Relaxed crystal structures

CaMg6Cu6 (Immm), relaxed in r2SCAN:
{"group": "Immm", "cell": {"a": 5.193, "b": 9.125, "c": 9.159}, "sites": [["Ca", "2a", 0, 0, 0], ["Mg", "4g", 0, 0.3371, 0], ["Mg", "4i", 0, 0, 0.3474], ["Mg", "4j", 0.5, 0, 0.1896], ["Cu", "4h", 0, 0.2674, 0.5], ["Cu", "8k", 0.25, 0.25, 0.25]]}

YCu6Ga6 (Immm), relaxed in r2SCAN:
{"group": "Immm", "cell": {"a": 5.117, "b": 8.429, "c": 8.623}, "sites": [["Y", "2a", 0, 0, 0], ["Ga", "4g", 0, 0.3475, 0], ["Ga", "4i", 0, 0, 0.3482], ["Ga", "4j", 0.5, 0, 0.1956], ["Cu", "4h", 0, 0.2664, 0.5], ["Cu", "8k", 0.25, 0.25, 0.25]]}

HfCu6Ga6 (Immm), relaxed in r2SCAN:
{"group": "Immm", "cell": {"a": 5.104, "b": 8.277, "c": 8.506}, "sites": [["Hf", "2a", 0, 0, 0], ["Ga", "4g", 0, 0.3458, 0], ["Ga", "4i", 0, 0, 0.3408], ["Ga", "4j", 0.5, 0, 0.171], ["Cu", "4h", 0, 0.2566, 0.5], ["Cu", "8k", 0.25, 0.25, 0.25]]}

TiCu6Ga6 (Immm), relaxed in r2SCAN:
{"group": "Immm", "cell": {"a": 5.065, "b": 8.252, "c": 8.47}, "sites": [["Ti", "2a", 0, 0, 0], ["Ga", "4g", 0, 0.3426, 0], ["Ga", "4i", 0, 0, 0.3352], ["Ga", "4j", 0.5, 0, 0.165], ["Cu", "4h", 0, 0.2524, 0.5], ["Cu", "8k", 0.25, 0.25, 0.25]]}

TaCu6Ga6 (Immm), relaxed in PBEsol:
{"group": "Immm", "cell": {"a": 5.021, "b": 8.196, "c": 8.483}, "sites": [["Ta", "2a", 0, 0, 0], ["Ga", "4g", 0, 0.3426, 0], ["Ga", "4i", 0, 0, 0.335], ["Ga", "4j", 0.5, 0, 0.1634], ["Cu", "4h", 0, 0.2518, 0.5], ["Cu", "8k", 0.25, 0.25, 0.25]]}

HfCu6Al6 (Immm), relaxed in r2SCAN:
{"group": "Immm", "cell": {"a": 5.003, "b": 8.404, "c": 8.492}, "sites": [["Hf", "2a", 0, 0, 0], ["Al", "4g", 0, 0.343, 0], ["Al", "4i", 0, 0, 0.3437], ["Al", "4j", 0.5, 0, 0.1868], ["Cu", "4h", 0, 0.2657, 0.5], ["Cu", "8k", 0.25, 0.25, 0.25]]}

HfCu6Ga4Al2 (Immm), relaxed in PBEsol:
{"group": "Immm", "cell": {"a": 5.038, "b": 8.345, "c": 8.448}, "sites": [["Hf", "2a", 0, 0, 0], ["Al", "4g", 0, 0.342, 0], ["Ga", "4i", 0, 0, 0.3435], ["Ga", "4j", 0.5, 0, 0.181], ["Cu", "4h", 0, 0.264, 0.5], ["Cu", "8k", 0.25, 0.25, 0.25]]}

HfCu6Ga2Al2Ge2 (Immm), relaxed in PBEsol:
{"group": "Immm", "cell": {"a": 5.015, "b": 8.33, "c": 8.64}, "sites": [["Hf", "2a", 0, 0, 0], ["Al", "4g", 0, 0.3438, 0], ["Ga", "4i", 0, 0, 0.3428], ["Ge", "4j", 0.5, 0, 0.1671], ["Cu", "4h", 0, 0.2531, 0.5], ["Cu", "8k", 0.25, 0.25, 0.25]]}

HfCu6Zn2Al2Si2 (Immm), relaxed in r2SCAN:
{"group": "Immm", "cell": {"a": 5.014, "b": 8.267, "c": 8.328}, "sites": [["Hf", "2a", 0, 0, 0], ["Al", "4g", 0, 0.3431, 0], ["Si", "4i", 0, 0, 0.3449], ["Zn", "4j", 0.5, 0, 0.1922], ["Cu", "4h", 0, 0.2634, 0.5], ["Cu", "8k", 0.25, 0.25, 0.25]]}

TaCu6Ga4Al2 (Immm), relaxed in r2SCAN:
{"group": "Immm", "cell": {"a": 5.02, "b": 8.299, "c": 8.434}, "sites": [["Ta", "2a", 0, 0, 0], ["Al", "4g", 0, 0.339, 0], ["Ga", "4i", 0, 0, 0.3392], ["Ga", "4j", 0.5, 0, 0.1715], ["Cu", "4h", 0, 0.258, 0.5], ["Cu", "8k", 0.25, 0.25, 0.25]]}

ThCu6Ga6 (Immm), relaxed in PBEsol:
{"group": "Immm", "cell": {"a": 5.094, "b": 8.503, "c": 8.733}, "sites": [["Th", "2a", 0, 0, 0], ["Ga", "4g", 0, 0.3509, 0], ["Ga", "4i", 0, 0, 0.351], ["Ga", "4j", 0.5, 0, 0.2003], ["Cu", "4h", 0, 0.2674, 0.5], ["Cu", "8k", 0.25, 0.25, 0.25]]}

HfNi2Cu4Ga6 (Immm), relaxed in PBEsol:
{"group": "Immm", "cell": {"a": 4.986, "b": 8.18, "c": 8.53}, "sites": [["Hf", "2a", 0, 0, 0], ["Ga", "4g", 0, 0.3437, 0], ["Ga", "4i", 0, 0, 0.3451], ["Ga", "4j", 0.5, 0, 0.169], ["Ni", "4h", 0, 0.2581, 0.5], ["Cu", "8k", 0.25, 0.25, 0.25]]}

HfCu6Zn2Ga4 (Immm), relaxed in r2SCAN:
{"group": "Immm", "cell": {"a": 4.951, "b": 8.353, "c": 8.552}, "sites": [["Hf", "2a", 0, 0, 0], ["Ga", "4g", 0, 0.3449, 0], ["Zn", "4i", 0, 0, 0.3453], ["Ga", "4j", 0.5, 0, 0.184], ["Cu", "4h", 0, 0.2658, 0.5], ["Cu", "8k", 0.25, 0.25, 0.25]]}
